Relaxed structures: GaAs/In0.25Ga0.75As0.3125P0.6875 on GaAs(001)

Each layer is strained to the substrate's lattice, and an alloy is one quasirandom cell.

A superlattice of the two layers (As30Ga41In7P18), relaxed in r2SCAN:
96
Lattice="7.9917 0 0 0 7.9917 0 0 0 33.6855" pbc="T T T"
Ga 0.051 0.002 0.711
Ga 0.058 3.992 0.734
Ga 3.956 7.99 0.715
Ga 3.944 3.997 0.765
As 6 0.001 2.082
As 6.003 3.994 2.099
As 1.993 3.995 2.209
As 2.001 7.991 2.176
Ga 5.997 1.995 3.516
Ga 5.998 5.996 3.514
Ga 1.998 1.99 3.584
Ga 1.997 6 3.584
As 4.013 1.995 4.961
As 7.977 1.994 4.962
As 4.014 5.995 4.959
As 7.976 5.996 4.962
Ga 7.984 0 6.372
Ga 4.004 3.995 6.373
Ga 7.985 3.995 6.372
Ga 4.005 7.991 6.373
As 5.997 -0.001 7.786
As 1.997 3.995 7.781
As 5.995 3.995 7.792
As 1.995 7.991 7.776
Ga 1.994 1.993 9.196
Ga 5.996 1.992 9.195
Ga 1.994 5.997 9.195
Ga 5.997 5.998 9.194
As 4 1.984 10.6
As 7.986 1.993 10.617
As 4 6.006 10.598
As 7.986 5.997 10.616
Ga 4.005 3.996 11.981
Ga 7.976 3.995 12.026
Ga 4 7.99 12.036
Ga 7.984 7.991 12.042
As 2.018 3.995 13.377
As 5.964 3.996 13.436
As 1.999 7.99 13.441
As 5.988 7.989 13.477
Ga 2.013 2.028 14.81
Ga 2.012 5.962 14.812
Ga 5.963 2.015 14.878
Ga 5.964 5.975 14.884
As 0.026 2.098 16.202
As 0.028 5.894 16.208
As 3.95 2.005 16.296
As 3.948 5.986 16.301
In 0.089 0.003 17.7
Ga 3.893 0.002 17.712
Ga 0.048 3.994 17.726
Ga 3.95 3.992 17.736
P 5.998 3.996 18.948
As 5.895 -0.001 19.049
P 2.086 0.007 19.244
P 2.001 3.988 19.153
Ga 2.021 5.975 20.526
Ga 2.018 2.016 20.56
In 5.984 2.069 20.557
In 5.979 5.922 20.559
P 0.113 5.979 21.932
P 0.095 2.011 21.966
P 3.908 2.024 21.994
P 3.887 5.968 21.975
Ga 0.013 7.973 23.243
Ga 0.057 4.012 23.28
Ga 3.944 4.003 23.303
Ga 3.987 7.984 23.264
P 5.991 4.077 24.527
P 6.002 7.91 24.547
As 1.99 0.012 24.692
P 2.003 3.992 24.658
Ga 5.976 5.977 25.941
In 6.015 2.012 26.005
Ga 1.971 2.075 26.039
Ga 2.007 5.929 25.999
As 7.991 5.893 27.348
P 0.104 2.114 27.439
As 3.983 5.979 27.426
As 3.891 2.009 27.517
In 0.103 0.022 28.826
Ga 0.048 3.981 28.868
Ga 3.963 4.013 28.906
Ga 3.891 7.97 28.871
P 6.011 3.99 30.112
As 5.908 0.004 30.183
P 2 4.011 30.298
P 2.084 7.979 30.395
Ga 2.025 2.021 31.676
In 5.984 2.056 31.713
In 5.995 5.934 31.703
Ga 2.014 5.971 31.696
P 0.116 2.007 33.092
P 3.893 2.025 33.129
P 0.11 5.983 33.105
P 3.901 5.966 33.125
